Relaxed point defects in AuYO2 (R-3m)

Each is one defect in a periodic cell, named by the atoms that it adds and removes. Nearby atoms may have rearranged, and its site needn't be the most stable one. Unless it was free, the lattice is the bulk crystal's, which may come from another functional.

One O vacancy (Au12O23Y12, charge +2), loosely relaxed in r2SCAN:
47
Lattice="-7.1098 2.0524 -6.0284 -1.7775 -7.1835 -6.0284 -8.8873 1.0262 6.0284" pbc="T T T"
Y -8.891 -2.921 -8.977
O -7.21 -4.136 -8.181
O -10.565 -4.134 -8.128
O -8.931 -1.031 -7.968
Au -10.558 -4.117 -6.087
Au -7.17 -4.135 -6.137
Au -3.611 -4.106 -6.06
Au -14.299 -4.166 -6.041
Au -8.987 -1.004 -5.948
O -10.627 -4.12 -4.061
O -7.092 -4.149 -4.115
O -12.458 -1.077 -4.089
O -14.291 -4.228 -4.009
O -3.551 -4.113 -4.039
O -5.264 -0.919 -3.99
O -8.973 -0.92 -3.941
O -10.603 1.94 -3.904
Y -7.108 -2.036 -3.22
Y -12.401 -5.175 -3.113
Y -14.239 -2.099 -3.148
Y -12.5 0.971 -3.087
Y -5.34 -5.168 -3.039
Y -8.851 -5.144 -3.05
Y -10.707 -2.105 -3.044
Y -3.567 -2.076 -3.042
Y -5.154 0.909 -2.683
Y -9.083 0.89 -2.607
O -12.511 -3.122 -2.063
O -5.391 -3.083 -2.108
O -7.105 -0.004 -2.061
O -7.118 -6.194 -2.044
O -8.805 -3.006 -2.043
O -14.2 -0.106 -2.005
O -10.864 -0.128 -1.93
O -3.406 -0.08 -1.911
Au -10.395 -4.933 -0.315
Au -5.387 -3.089 -0.084
Au -8.766 -2.895 -0.004
Au -7.155 -0.065 -0.018
Au -14.143 -0.03 0.015
Au -10.752 -0.111 0.078
Au -3.455 -0.105 0.112
O -8.898 -2.984 2.011
O -7.166 -0.037 2.006
O -10.622 -0.079 2.074
Y -8.866 -1.009 3.195
O -8.887 1.025 4.043

One O vacancy (Au12O23Y12, charge +1, atomic moments summing to 0.7 μB), loosely relaxed in r2SCAN:
47
Lattice="-7.1098 2.0524 -6.0284 -1.7775 -7.1835 -6.0284 -8.8873 1.0262 6.0284" pbc="T T T"
Y -8.875 -2.959 -9.08
O -10.575 -4.125 -8.159
O -7.201 -4.136 -8.153
O -8.895 -1.032 -8.014
Au -10.582 -4.116 -6.119
Au -7.164 -4.139 -6.112
Au -14.302 -4.114 -6.047
Au -8.934 -1.026 -5.994
O -10.644 -4.103 -4.094
O -7.1 -4.119 -4.085
O -14.218 -4.141 -4.021
O -3.574 -4.07 -4.019
O -12.464 -1.061 -4.042
O -8.938 -0.976 -3.979
O -5.293 -1.005 -4.001
O -10.644 1.987 -3.971
Y -12.375 -5.16 -3.053
Y -5.342 -5.147 -3.058
Y -14.234 -2.07 -3.053
Y -10.695 -2.098 -3.052
Y -7.119 -2.057 -3.12
Y -12.495 1.005 -3.082
Y -8.898 -5.143 -3.016
Y -3.566 -2.066 -2.981
Y -5.21 0.971 -2.924
Y -9.036 0.938 -2.787
O -5.387 -3.097 -2.055
O -7.098 0.053 -2.107
O -7.121 -6.179 -2.048
O -12.45 -3.123 -2.038
O -8.877 -3.07 -2.039
O -10.777 -0.066 -1.975
O -14.205 -0.032 -2.007
O -3.507 -0.001 -1.981
Au -7.12 0.029 -0.06
Au -12.399 -3.16 -0.013
Au -8.875 -3.095 -0.003
Au -5.377 -3.101 -0.035
Au -10.717 -0.06 0.046
Au -14.18 -0.008 0.007
Au -3.514 -0.032 0.042
Au -10.448 -5.536 0.342
O -8.85 -2.989 2.022
O -7.139 -0.014 1.968
O -10.663 -0.051 2.056
Y -8.87 -0.963 3.138
O -8.864 1.079 4.031

One Y vacancy (Au12O24Y11, charge -3), relaxed in r2SCAN:
47
Lattice="-7.1098 2.0524 -6.0284 -1.7775 -7.1835 -6.0284 -8.8873 1.0262 6.0284" pbc="T T T"
O -8.86 -5.123 -10.03
Y -8.885 -3.083 -9.052
O -10.635 -4.143 -8.125
O -7.136 -4.123 -8.063
O -13.941 -4.27 -7.922
Au -10.78 -4.047 -6.116
Au -6.958 -4.022 -6.062
Au -8.888 -1.03 -6.067
Au -14.099 -4.171 -5.952
Au -3.553 -4.106 -5.997
Au -12.42 -1.022 -5.964
Au -5.329 -1.034 -5.991
Au -7.264 1.961 -6.002
O -10.934 -3.95 -4.146
O -6.795 -3.925 -4.1
O -8.87 -1.046 -4.058
O -3.536 -4.1 -3.984
O -5.317 -1.021 -3.978
O -14.249 -4.071 -3.943
O -15.976 -1.072 -3.943
O -12.455 -1.039 -3.949
Y -12.382 -5.136 -3.068
Y -8.901 1.012 -3.079
Y -5.391 -5.134 -2.981
Y -10.628 -2.122 -3.021
Y -7.138 -2.111 -2.97
Y -3.554 -2.057 -3.015
Y -5.331 1.022 -3.017
Y -12.476 1.085 -3.016
Y -14.203 -2.047 -2.95
O -1.791 -3.095 -2.053
O -10.651 0.002 -2.086
O -7.125 0.04 -2.087
O -3.569 -0.01 -2.055
O -12.435 -3.103 -1.978
O -5.3 -3.068 -1.955
O -14.231 0.011 -1.972
O -8.893 -2.77 -1.895
Au -7.107 -0.132 -0.077
Au -10.683 -0.016 -0.07
Au -3.55 -0.011 -0.042
Au -8.882 -2.948 0.076
O -7.105 -0.318 1.892
O -10.693 -0.026 1.95
O -3.558 0.011 1.968
Y -8.856 -0.978 2.973
O -9.206 0.844 4.091

One Y vacancy (Au12O24Y11, charge -2, atomic moments summing to 0.9 μB), relaxed in r2SCAN:
47
Lattice="-7.1098 2.0524 -6.0284 -1.7775 -7.1835 -6.0284 -8.8873 1.0262 6.0284" pbc="T T T"
O -8.866 -5.127 -10.018
Y -8.887 -3.08 -9.051
O -10.647 -4.134 -8.108
O -7.129 -4.119 -8.075
O -13.938 -4.271 -7.921
Au -10.847 -4.027 -6.108
Au -6.943 -4.013 -6.081
Au -8.882 -1.036 -6.065
Au -14.033 -4.191 -5.957
Au -3.552 -4.115 -5.999
Au -12.43 -1.025 -5.979
Au -5.336 -1.029 -5.996
Au -7.278 1.95 -5.983
O -10.94 -3.948 -4.144
O -6.791 -3.926 -4.124
O -8.875 -1.039 -4.06
O -14.234 -4.082 -3.957
O -3.533 -4.101 -3.989
O -15.978 -1.057 -3.958
O -12.454 -1.038 -3.962
O -5.314 -1.017 -3.986
Y -8.903 1.011 -3.068
Y -12.383 -5.139 -3.037
Y -5.389 -5.132 -3.004
Y -10.634 -2.108 -3.019
Y -7.135 -2.11 -3
Y -3.553 -2.057 -3.016
Y -14.2 -2.047 -2.963
Y -5.329 1.019 -3.015
Y -12.469 1.073 -3.017
O -10.651 0.002 -2.073
O -7.124 0.023 -2.075
O -12.438 -3.095 -1.976
O -5.308 -3.07 -1.968
O -1.792 -3.099 -2.047
O -14.227 0.005 -1.973
O -3.573 -0.011 -2.047
O -8.889 -2.764 -1.895
Au -7.13 -0.202 -0.074
Au -10.677 -0.013 -0.056
Au -3.553 -0.002 -0.037
Au -8.864 -2.883 0.069
O -7.107 -0.322 1.89
O -10.686 -0.02 1.961
O -3.554 0.005 1.968
Y -8.859 -0.977 2.997
O -9.206 0.84 4.117

One Au vacancy (Au11O24Y12, charge -1), relaxed in r2SCAN:
47
Lattice="-7.1098 2.0524 -6.0284 -1.7775 -7.1835 -6.0284 -8.8873 1.0262 6.0284" pbc="T T T"
O -8.883 -5.13 -9.98
Y -8.881 -3.126 -9.113
O -10.697 -4.074 -8.05
O -7.073 -4.085 -8.066
O -8.894 -1.05 -8.044
Au -14.177 -4.095 -6.029
Au -10.689 -4.056 -6.029
Au -7.091 -4.099 -6.046
Au -8.912 -1.054 -6.03
O -14.188 -4.109 -4.014
O -10.672 -4.058 -4.007
O -7.131 -4.12 -4.024
O -3.568 -4.088 -4.013
O -12.41 -1.01 -4.007
O -8.893 -1.024 -4.011
O -5.322 -1.05 -4.016
O -10.663 2.047 -4.012
Y -14.213 -2.049 -3.058
Y -8.826 1.062 -3.053
Y -5.37 1.053 -3.089
Y -8.947 -5.166 -2.978
Y -5.348 -5.132 -3.043
Y -7.117 -2.066 -3.048
Y -3.558 -2.055 -2.972
Y -10.653 -2.038 -2.983
Y -12.423 1.029 -2.989
Y -12.399 -5.158 -2.942
O -7.108 -6.15 -2.019
O -12.449 -3.054 -2.016
O -8.877 -3.08 -2.019
O -5.361 -3.093 -2.023
O -14.203 -0.015 -2.019
O -10.64 0.016 -2.006
O -7.098 -0.044 -2.024
O -3.581 0.006 -2.017
Au -8.859 -3.052 0
Au -5.33 -3.077 -0.001
Au -12.468 -3.027 0
Au -14.192 -0.05 -0.003
Au -10.679 -0.005 0.016
Au -7.082 -0.047 -0.003
Au -3.591 -0.007 -0.003
O -8.876 -3.054 2.014
O -10.698 -0.019 2.035
O -7.073 -0.03 2.019
Y -8.89 -0.976 3.083
O -8.887 1.026 3.951

One interstitial O atom (Au12O25Y12, charge -1, atomic moments summing to 0.9 μB), relaxed in r2SCAN:
49
Lattice="-7.1098 2.0524 -6.0284 -1.7775 -7.1835 -6.0284 -8.8873 1.0262 6.0284" pbc="T T T"
O -8.827 -5.098 -9.887
Y -8.877 -3.07 -8.813
O -14.106 -4.144 -8.015
O -10.745 -4.084 -8.01
O -7 -4.039 -7.899
Au -8.935 -0.938 -6.099
Au -10.644 -4.159 -5.981
Au -14.156 -4.131 -5.99
Au -7.247 -4.191 -5.89
Au -7.16 2.023 -5.885
O -5.581 -3.207 -4.776
O -3.295 -4.259 -4.075
O -12.426 -1.018 -4.094
O -8.86 -0.981 -4.081
O -5.33 -0.722 -4.069
O -14.252 -4.108 -3.959
O -16.014 -1.054 -3.959
O -7.484 -4.33 -3.91
O -10.601 -4.201 -3.943
Y -3.625 -2.095 -3.399
Y -5.343 -5.037 -3.294
Y -7.035 -2.109 -3.293
Y -10.621 -2.068 -3.119
Y -14.182 -2.032 -3.059
Y -12.431 1.069 -3.115
Y -12.457 -5.157 -3.037
Y -8.865 1.039 -2.965
Y -5.318 1.033 -2.778
Y -8.944 -5.165 -2.588
O -12.393 -3.069 -2.092
O -5.291 -3.054 -2.122
O -1.88 -2.973 -2.083
O -3.511 -0.14 -2.083
O -14.186 0.034 -2.088
O -10.687 -0.015 -2.11
O -8.866 -2.965 -1.987
O -7.132 -0.077 -1.979
Au -12.193 -3.184 -0.078
Au -5.296 -3.057 -0.102
Au -3.501 -0.083 -0.071
Au -10.65 0.003 -0.098
Au -14.179 0.267 -0.074
Au -8.881 -3.015 0.038
Au -7.144 0.042 0.051
O -10.626 0.018 1.915
O -3.503 -0.001 1.948
O -7.159 0.097 2.089
Y -8.917 -1.029 2.999
O -9.038 0.94 4.139

One interstitial Y atom (Au12O24Y13, charge +3), loosely relaxed in r2SCAN:
49
Lattice="-7.1098 2.0524 -6.0284 -1.7775 -7.1835 -6.0284 -8.8873 1.0262 6.0284" pbc="T T T"
O -9.02 -5.21 -10
Y -8.953 -3.088 -9.103
O -7.196 -4.176 -8.155
O -10.693 -4.019 -7.999
O -8.899 -1.159 -7.924
Au -7.172 -4.154 -6.145
Au -10.756 -4.033 -5.964
Au -14.086 -3.937 -6.039
Au -7.231 1.981 -5.975
Au -12.606 -1.15 -5.947
Au -8.948 -1.09 -5.897
Y -4.619 -2.616 -5.817
O -7.122 -4.105 -4.132
O -3.712 -3.872 -4.145
O -5.222 -1.293 -4.114
O -14.168 -4.143 -4.032
O -10.789 -4.087 -3.925
O -12.462 -1.045 -3.935
O -8.972 -0.998 -3.878
O -10.657 1.959 -3.907
Y -8.926 -5.153 -3.113
Y -5.345 -5.139 -3.077
Y -14.285 -2.096 -3.138
Y -5.369 0.945 -3.129
Y -7.129 -2.073 -3.033
Y -12.439 1.004 -2.976
Y -10.701 -2.061 -2.908
Y -12.507 -5.138 -2.85
Y -8.918 1.001 -2.755
Y -3.603 -2.08 -2.599
O -7.108 -6.061 -2.029
O -8.829 -3.145 -2.005
O -7.04 -0.06 -1.968
O -5.47 -3.18 -1.93
O -3.683 0.062 -1.914
O -10.762 -0.041 -1.821
O -12.702 -2.944 -1.727
O -14.264 -0.315 -1.693
Au -13.991 1.307 -0.363
Au -11.296 -3.548 -0.212
Au -8.716 -3.062 0.008
Au -7.089 -0.11 0.065
Au -3.631 -0.015 0.106
Au -10.8 -0.071 0.199
O -8.901 -3.022 2.017
O -7.16 -0.12 2.104
O -10.755 -0.048 2.216
Y -8.946 -1.072 3.163
O -8.908 1.019 4.065

One interstitial Y atom (Au12O24Y13, charge +2, atomic moments summing to 0.8 μB), loosely relaxed in r2SCAN:
49
Lattice="-7.1098 2.0524 -6.0284 -1.7775 -7.1835 -6.0284 -8.8873 1.0262 6.0284" pbc="T T T"
O -9.027 -5.214 -9.974
Y -8.956 -3.068 -9.169
O -7.167 -4.14 -8.198
O -10.681 -4.003 -8.003
O -8.905 -1.177 -7.922
Au -7.165 -4.138 -6.183
Au -14.083 -4.035 -6.053
Au -10.748 -4.041 -5.965
Au -12.551 -1.099 -5.972
Au -7.214 2.006 -5.95
Y -4.586 -2.634 -5.889
Au -8.949 -1.08 -5.893
O -7.124 -4.111 -4.161
O -3.738 -3.849 -4.125
O -5.207 -1.316 -4.116
O -14.126 -4.177 -4.027
O -12.406 -1.01 -3.967
O -10.8 -4.095 -3.923
O -8.97 -0.973 -3.874
O -10.654 1.948 -3.882
Y -14.26 -2.078 -3.256
Y -5.355 0.956 -3.157
Y -8.93 -5.156 -3.127
Y -5.358 -5.143 -3.067
Y -7.132 -2.073 -3.049
Y -10.704 -2.059 -2.897
Y -12.462 0.993 -2.905
Y -12.5 -5.124 -2.787
Y -8.914 1.008 -2.723
Y -3.603 -2.081 -2.614
O -7.13 -6.082 -2.046
O -5.478 -3.169 -1.95
O -8.842 -3.141 -2.04
O -7.024 -0.062 -1.973
O -3.698 0.061 -1.899
O -12.683 -2.845 -1.785
O -14.14 -0.325 -1.789
O -10.749 -0.048 -1.779
Au -11.445 -3.706 -0.16
Au -14.216 1.206 -0.189
Au -8.786 -3.007 -0.02
Au -7.093 -0.102 0.065
Au -3.633 -0.026 0.128
Au -10.772 -0.061 0.245
O -8.911 -2.97 2.005
O -7.165 -0.124 2.106
O -10.722 -0.034 2.262
Y -8.913 -1.08 3.234
O -8.88 1.029 4.084

One interstitial Au atom (Au13O24Y12, charge +1), loosely relaxed in r2SCAN:
49
Lattice="-7.1098 2.0524 -6.0284 -1.7775 -7.1835 -6.0284 -8.8873 1.0262 6.0284" pbc="T T T"
O -8.886 -5.135 -9.993
Y -8.877 -3.089 -8.972
O -14.16 -4.175 -7.982
O -10.693 -4.1 -8.016
O -7.203 -4.157 -7.924
Au -8.852 -0.983 -6.054
Au -10.605 -4.158 -5.999
Au -14.24 -4.123 -5.962
Au -7.187 2.005 -5.982
Au -7.569 -4.374 -5.918
Au -5.379 -3.098 -5.797
O -10.567 -4.179 -3.983
O -3.46 -4.146 -4.016
O -12.524 -1.074 -4.035
O -8.835 -1.002 -4.037
O -5.317 -0.922 -4.016
O -7.266 -4.2 -3.899
O -14.249 -4.024 -3.937
O -15.939 -1.094 -3.937
Y -10.645 -2.057 -3.158
Y -12.433 1.044 -3.156
Y -12.437 -5.142 -3.113
Y -5.336 -5.146 -3.016
Y -7.122 -2.05 -3.017
Y -3.533 -2.04 -3.013
Y -8.888 1.025 -2.972
Y -5.334 1.038 -2.937
Y -14.198 -2.042 -2.834
Y -8.923 -5.152 -2.706
O -5.328 -3.076 -2.069
O -10.708 -0.028 -2.105
O -12.293 -3.131 -2.029
O -8.919 -2.99 -1.955
O -1.76 -3.041 -2.041
O -7.12 -0.03 -1.986
O -3.51 -0.005 -2.039
O -14.189 0.156 -2.029
Au -10.689 -0.017 -0.086
Au -11.976 -3.24 -0.013
Au -5.379 -3.104 -0.035
Au -3.499 0.004 -0.025
Au -7.124 0.076 0.031
Au -14.12 0.493 -0.013
Au -8.911 -3.086 0.066
O -10.682 -0.012 1.936
O -3.506 0.03 1.992
O -7.122 0.117 2.047
Y -8.894 -1.017 2.918
O -9.006 0.959 4.05

O in place of one Y atom (Au12O25Y11, charge -1), loosely relaxed in r2SCAN:
48
Lattice="-7.1098 2.0524 -6.0284 -1.7775 -7.1835 -6.0284 -8.8873 1.0262 6.0284" pbc="T T T"
O -8.925 -4.998 -10.207
Y -8.925 -3.076 -8.892
O -10.666 -4.205 -7.965
O -7.179 -4.224 -8.043
O -14.056 -4.308 -7.931
Au -8.93 -1.011 -6.055
Au -10.534 -4.349 -5.954
Au -14.154 -4.141 -5.971
Au -7.043 -4.085 -6.03
Au -5.386 -0.999 -6.031
Au -3.558 -4.179 -5.922
Au -12.45 -1.09 -5.901
O -6.849 -3.96 -4.067
O -14.236 -3.981 -3.957
O -8.975 -1.083 -4.046
O -5.321 -1.062 -4.023
O -10.601 -4.245 -3.9
O -3.564 -4.147 -3.902
O -16.01 -1.142 -3.889
O -12.458 -1.144 -3.876
Y -8.936 1.041 -3.179
Y -5.409 1.048 -3.218
O -9.696 -5.209 -3.124
Y -12.488 1.061 -3.073
Y -12.632 -5.119 -3.021
Y -7.158 -2.096 -2.999
Y -3.61 -2.085 -2.974
Y -5.453 -5.13 -2.894
Y -14.247 -2.027 -2.787
Y -10.637 -2.042 -2.81
O -7.147 0.121 -2.219
O -3.662 0.027 -2.073
O -1.744 -2.996 -2.042
O -14.308 0.104 -2.009
O -10.64 0.053 -2.04
O -12.439 -3.168 -1.925
O -5.345 -3.05 -1.898
O -8.861 -2.726 -1.824
Au -10.481 -5.845 -0.157
Au -7.111 -0.093 -0.212
Au -3.609 0.043 -0.051
Au -10.685 0.072 -0.017
Au -8.901 -3.025 0.126
O -7.071 -0.453 1.732
O -10.726 0.046 2.021
O -3.586 0.065 1.959
Y -8.857 -1.042 2.752
O -8.789 1.186 3.808

O in place of one Y atom (Au12O25Y11, charge -3), loosely relaxed in r2SCAN:
48
Lattice="-7.1098 2.0524 -6.0284 -1.7775 -7.1835 -6.0284 -8.8873 1.0262 6.0284" pbc="T T T"
O -8.825 -5.039 -9.988
Y -8.857 -3.04 -8.968
O -10.638 -4.13 -8.161
O -7.095 -4.137 -8.069
O -13.935 -4.209 -7.964
Au -10.802 -3.943 -6.172
Au -6.924 -4.003 -6.077
Au -14.09 -4.102 -6
Au -3.518 -4.099 -5.971
Au -8.859 -1.028 -6.048
Au -12.413 -1.011 -5.93
Au -7.419 1.911 -5.871
O -10.983 -3.753 -4.226
O -6.78 -3.89 -4.12
O -14.213 -3.991 -3.993
O -3.487 -4.037 -3.956
O -8.873 -1.038 -4.042
O -5.249 -1.036 -3.987
O -15.953 -1.089 -3.943
O -12.436 -1.022 -3.905
Y -12.36 -5.082 -3.203
Y -8.888 1.034 -3.091
Y -5.284 1.046 -3.105
Y -5.367 -5.101 -3.026
Y -7.11 -2.084 -2.987
Y -12.457 1.111 -3.004
Y -10.612 -2.086 -2.944
Y -14.174 -2.015 -2.898
Y -3.521 -2.021 -2.894
O -7.081 0.081 -2.171
O -10.618 0.055 -2.078
O -3.561 0.084 -2.074
O -12.416 -3.139 -1.955
O -1.719 -3.067 -2.031
O -14.259 0.083 -1.98
O -5.299 -3.06 -1.932
O -8.841 -2.748 -1.883
Au -7.042 -0.179 -0.181
Au -10.687 0.009 -0.071
Au -3.565 0.049 -0.062
Au -14.201 0.03 0.029
Au -8.856 -2.96 0.079
O -7.005 -0.457 1.764
O -10.741 -0.03 1.936
O -3.549 0.03 1.948
Y -8.828 -0.969 2.824
O -8.568 1.216 3.419
O -9.647 0.607 4.286

O in place of one Y atom (Au12O25Y11, charge -5), relaxed in r2SCAN:
48
Lattice="-7.1098 2.0524 -6.0284 -1.7775 -7.1835 -6.0284 -8.8873 1.0262 6.0284" pbc="T T T"
O -8.839 -5.099 -10.22
Y -8.815 -3.034 -9.353
O -10.531 -4.097 -8.237
O -7.158 -4.116 -8.171
O -13.88 -4.162 -7.951
O -8.818 -1.381 -8.024
Au -6.921 -3.981 -6.161
Au -10.806 -3.945 -6.229
Au -14.047 -4.043 -5.982
Au -8.808 -1.324 -6.025
Au -7.847 1.625 -5.978
Au -12.397 -0.986 -5.894
O -11.107 -3.739 -4.287
O -6.7 -3.854 -4.183
O -14.134 -3.953 -3.981
O -8.817 -1.052 -4.029
O -15.834 -0.991 -3.981
O -3.512 -3.898 -3.947
O -5.141 -1.074 -3.932
O -12.407 -0.992 -3.878
Y -5.268 1.083 -3.306
Y -8.857 1.05 -3.105
Y -5.304 -5.051 -3.014
Y -10.573 -2.114 -3.012
Y -7.036 -2.057 -2.996
Y -12.446 1.146 -2.983
Y -12.214 -5.174 -2.928
Y -14.165 -2.003 -2.885
O -10.286 -5.913 -2.593
Y -3.363 -1.938 -2.638
O -7.042 0.126 -2.194
O -10.581 0.052 -2.097
O -3.785 0.279 -2.008
O -12.359 -3.062 -1.921
O -5.272 -3.037 -1.888
O -8.79 -2.748 -1.925
O -14.182 0.091 -1.91
O -1.634 -0.954 -1.618
Au -7.037 -0.176 -0.184
Au -10.676 0.001 -0.075
Au -8.764 -2.934 0.045
Au -3.757 0.242 -0.004
Au -12.391 -2.951 0.08
Au -14.094 0.004 0.092
O -6.995 -0.518 1.763
O -10.742 -0.037 1.926
O -3.552 0.077 1.995
Y -8.81 -0.771 3.089

O in place of one Y atom (Au12O25Y11, charge -2, atomic moments summing to 0.9 μB), loosely relaxed in r2SCAN:
48
Lattice="-7.1098 2.0524 -6.0284 -1.7775 -7.1835 -6.0284 -8.8873 1.0262 6.0284" pbc="T T T"
O -8.846 -5.064 -9.968
Y -8.858 -3.035 -9
O -10.65 -4.096 -8.136
O -7.093 -4.122 -8.099
O -8.837 -1.023 -8.056
O -13.916 -4.204 -7.964
Au -10.89 -3.869 -6.162
Au -6.923 -3.995 -6.111
Au -14.009 -4.128 -6.005
Au -3.52 -4.097 -5.983
Au -12.418 -1.012 -5.958
Au -8.864 -1.032 -6.045
Au -7.44 1.885 -5.849
O -6.791 -3.897 -4.158
O -10.994 -3.762 -4.221
O -14.202 -4.018 -4.005
O -3.488 -4.036 -3.972
O -15.954 -1.063 -3.967
O -8.886 -1.017 -4.04
O -5.25 -1.026 -3.997
O -12.424 -1.014 -3.932
Y -12.372 -5.091 -3.157
Y -5.368 -5.098 -3.079
Y -5.286 1.042 -3.087
Y -7.11 -2.088 -3.04
Y -8.888 1.035 -3.044
Y -12.446 1.099 -2.984
Y -10.617 -2.072 -2.934
Y -14.174 -2.015 -2.934
Y -3.528 -2.025 -2.907
O -10.627 0.047 -2.051
O -7.074 0.05 -2.14
O -3.562 0.076 -2.059
O -12.423 -3.122 -1.963
O -5.313 -3.067 -1.956
O -14.25 0.067 -1.985
O -8.831 -2.751 -1.899
Au -7.019 -0.248 -0.161
Au -14.202 0.033 0.021
Au -10.682 0.012 -0.045
Au -3.56 0.048 -0.047
Au -8.839 -2.907 0.06
O -7.003 -0.439 1.78
O -10.731 -0.023 1.957
O -3.538 0.008 1.959
Y -8.832 -0.971 2.857
O -8.555 1.227 3.453
O -9.633 0.604 4.305

O in place of one Y atom (Au12O25Y11, charge -4, atomic moments summing to 0.8 μB), loosely relaxed in r2SCAN:
48
Lattice="-7.1098 2.0524 -6.0284 -1.7775 -7.1835 -6.0284 -8.8873 1.0262 6.0284" pbc="T T T"
O -8.845 -5.097 -10.147
Y -8.836 -3.043 -9.28
O -10.554 -4.087 -8.205
O -7.154 -4.119 -8.147
O -8.785 -1.27 -8.05
O -13.904 -4.17 -7.955
Au -10.784 -3.959 -6.199
Au -6.924 -3.986 -6.144
Au -14.05 -4.062 -5.987
Au -8.816 -1.228 -6.041
Au -12.399 -0.989 -5.905
Au -7.757 1.692 -5.942
O -6.719 -3.87 -4.171
O -11.026 -3.791 -4.243
O -14.152 -3.97 -3.982
O -15.854 -1.023 -3.986
O -8.835 -1.037 -4.038
O -3.508 -3.905 -3.943
O -5.143 -1.071 -3.943
O -12.428 -1.005 -3.887
Y -5.285 1.069 -3.251
Y -8.866 1.049 -3.072
Y -12.316 -5.126 -3.045
Y -5.318 -5.055 -3.008
Y -10.581 -2.1 -2.999
Y -7.048 -2.063 -3.01
Y -12.451 1.142 -2.994
Y -14.169 -2.012 -2.866
Y -3.372 -1.935 -2.664
O -7.049 0.103 -2.175
O -10.604 0.047 -2.097
O -3.728 0.225 -2.018
O -12.372 -3.093 -1.931
O -5.266 -3.028 -1.901
O -8.8 -2.756 -1.931
O -14.21 0.085 -1.931
O -1.367 -0.776 -1.688
Au -7.051 -0.163 -0.169
Au -10.701 -0.011 -0.083
Au -8.778 -2.939 0.037
Au -3.707 0.176 -0.01
Au -12.397 -2.976 0.078
Au -14.121 0.004 0.078
O -7.026 -0.448 1.789
O -10.752 -0.04 1.917
O -3.547 0.066 1.992
Y -8.831 -0.904 2.982
O -8.524 1.247 3.458

O in place of one Au atom (Au11O25Y12, charge -1), loosely relaxed in r2SCAN:
48
Lattice="-7.1098 2.0524 -6.0284 -1.7775 -7.1835 -6.0284 -8.8873 1.0262 6.0284" pbc="T T T"
O -8.899 -5.152 -9.999
Y -8.877 -3.14 -9.162
O -7.05 -4.087 -8.128
O -10.672 -4.089 -8.042
O -8.924 -1.167 -8.008
Au -7.042 -4.082 -6.11
Au -14.152 -4.092 -6.049
Au -10.702 -4.065 -6.016
Au -3.601 -4.031 -6.011
Au -8.946 -1.147 -5.987
Au -5.28 -1.122 -6.012
Au -12.409 -1.021 -5.995
O -7.051 -4.085 -4.078
O -14.131 -4.159 -4.027
O -10.711 -4.062 -3.99
O -3.572 -4.063 -4.001
O -8.895 -1.055 -3.968
O -5.292 -1.089 -4.001
O -12.361 -0.997 -3.975
O -10.678 2.038 -3.976
Y -8.846 -5.119 -3.231
Y -14.199 -2.056 -3.146
Y -8.829 1.046 -3.057
Y -5.366 1.043 -3.143
Y -5.311 -5.135 -3.009
Y -7.09 -2.054 -3.004
Y -10.642 -2.055 -2.908
Y -3.526 -2.052 -2.895
Y -12.42 1.026 -2.92
Y -12.426 -5.17 -2.816
O -7.132 -6.099 -2.046
O -8.835 -3.149 -2.039
O -5.346 -3.101 -1.988
O -12.481 -3.043 -1.997
O -14.192 -0.07 -1.999
O -7.084 -0.032 -2.016
O -3.683 0.021 -1.987
O -10.627 0.012 -1.946
Au -8.831 -3.047 -0.015
Au -7.082 -0.068 0.01
Au -3.675 -0.009 0.034
Au -10.644 0.001 0.082
O -8.879 -2.998 2.007
O -7.088 -0.081 2.038
O -10.64 -0.004 2.107
Y -8.906 -1.015 3.22
O -8.647 1.148 4.003
O -9.775 0.513 4.726

O in place of one Au atom (Au11O25Y12, charge -3), loosely relaxed in r2SCAN:
48
Lattice="-7.1098 2.0524 -6.0284 -1.7775 -7.1835 -6.0284 -8.8873 1.0262 6.0284" pbc="T T T"
Y -8.875 -3.188 -9.742
O -10.679 -4.102 -8.104
O -7.161 -4.096 -8.102
O -14.227 -4.125 -7.937
Au -8.884 -1.127 -6.176
Au -10.649 -4.109 -6.079
Au -7.16 -4.134 -6.068
Au -3.767 -3.967 -6.107
Au -5.286 -1.084 -5.968
Au -14.183 -4.147 -5.91
O -15.738 -0.997 -4.084
O -8.883 -1.015 -4.138
O -10.665 -4.179 -4.04
O -7.162 -4.216 -4.024
O -3.789 -4.029 -4.044
O -5.279 -1.057 -3.951
O -12.474 -0.985 -3.978
O -14.193 -4.174 -3.898
O -7.104 1.793 -3.917
O -10.68 1.991 -3.918
Y -10.658 -2.081 -3.189
Y -7.122 -2.11 -3.143
Y -5.354 -5.161 -2.975
Y -8.819 1 -2.952
Y -14.232 -2.08 -2.868
Y -3.56 -2.127 -2.909
Y -12.435 0.99 -2.884
Y -5.379 1.004 -2.941
Y -12.385 -5.193 -2.812
Y -8.958 -5.188 -2.835
O -1.741 -3.218 -2.173
O -12.376 -3.045 -2.096
O -8.888 -3.025 -2.143
O -5.417 -3.111 -1.997
O -7.122 -0.171 -1.978
O -10.648 -0.125 -2.001
O -14.239 0.012 -1.956
O -3.549 -0.065 -1.914
Au -8.629 -2.957 -0.107
Au -5.435 -3.056 0.028
Au -10.712 -0.073 0.024
Au -7.062 -0.13 0.046
Au -3.585 -0.069 0.097
O -10.673 -4.186 0.259
O -10.749 -0.016 2.043
O -7.001 -0.016 2.067
Y -8.882 -1.049 2.958
O -8.887 0.897 3.915
